Relaxed structures from a DFT study of the reaction N2H4* + F* → NH2NH* + HF* on Mo(110) precovered with 10.7 F per nm²

They can include metastable forms and reference structures, such as a clean host or a free molecule. Learned potentials proposed many of the starting structures, and made any amorphous part.

A slab (F12Mo64), relaxed in rev-vdW-DF2 with the first 32 atoms held:
76
Lattice="10.9074 0 0 -3.6358 10.2836 0 0 0 22.5" pbc="T T F"
Mo 0 0 6
Mo 2.727 0 6
Mo 5.454 0 6
Mo 8.181 0 6
Mo -0.909 2.571 6
Mo 1.818 2.571 6
Mo 4.545 2.571 6
Mo 7.272 2.571 6
Mo -1.818 5.142 6
Mo 0.909 5.142 6
Mo 3.636 5.142 6
Mo 6.363 5.142 6
Mo -2.727 7.713 6
Mo 0 7.713 6
Mo 2.727 7.713 6
Mo 5.454 7.713 6
Mo 0.909 1.285 8.226
Mo 3.636 1.285 8.226
Mo 6.363 1.285 8.226
Mo 9.089 1.285 8.226
Mo 0 3.856 8.226
Mo 2.727 3.856 8.226
Mo 5.454 3.856 8.226
Mo 8.181 3.856 8.226
Mo -0.909 6.427 8.226
Mo 1.818 6.427 8.226
Mo 4.545 6.427 8.226
Mo 7.272 6.427 8.226
Mo -1.818 8.998 8.226
Mo 0.909 8.998 8.226
Mo 3.636 8.998 8.226
Mo 6.363 8.998 8.226
Mo 2.72 0.019 10.438
Mo 8.152 0.003 10.425
Mo -1.81 5.136 10.425
Mo 0.917 5.133 10.427
Mo 3.636 5.122 10.449
Mo 6.366 5.121 10.431
Mo 1.796 10.274 10.409
Mo 1.784 2.59 10.547
Mo 4.524 2.59 10.503
Mo 7.259 2.582 10.515
Mo 9.974 2.592 10.54
Mo -0.009 7.72 10.463
Mo 2.724 7.701 10.471
Mo 5.446 7.708 10.482
Mo 8.17 7.728 10.486
Mo 7.244 10.281 10.456
Mo 0.913 1.233 12.608
Mo 3.723 1.18 12.609
Mo 6.33 1.245 12.639
Mo -0.778 6.43 12.567
Mo 1.897 6.44 12.614
Mo 4.633 6.446 12.584
Mo 7.328 6.426 12.576
Mo -1.932 9.046 12.645
Mo 0.734 9.1 12.613
Mo 3.532 9.064 12.568
Mo 9.079 1.154 12.711
Mo 5.404 3.901 12.731
Mo 8.098 4.032 12.733
Mo 6.202 9.155 12.718
Mo 2.699 4.022 12.768
Mo -0.036 4.053 12.773
F -2.078 7.191 14.029
F 3.353 7.372 14.035
F 2.405 1.808 14.081
F -0.397 1.933 14.09
F 6.053 7.247 14.059
F 0.673 7.393 14.081
F 7.685 1.541 14.234
F 4.048 3.995 14.347
F 6.719 3.951 14.332
F 9.412 4.202 14.32
F -3.266 9.461 14.258
F 1.291 4.146 14.361
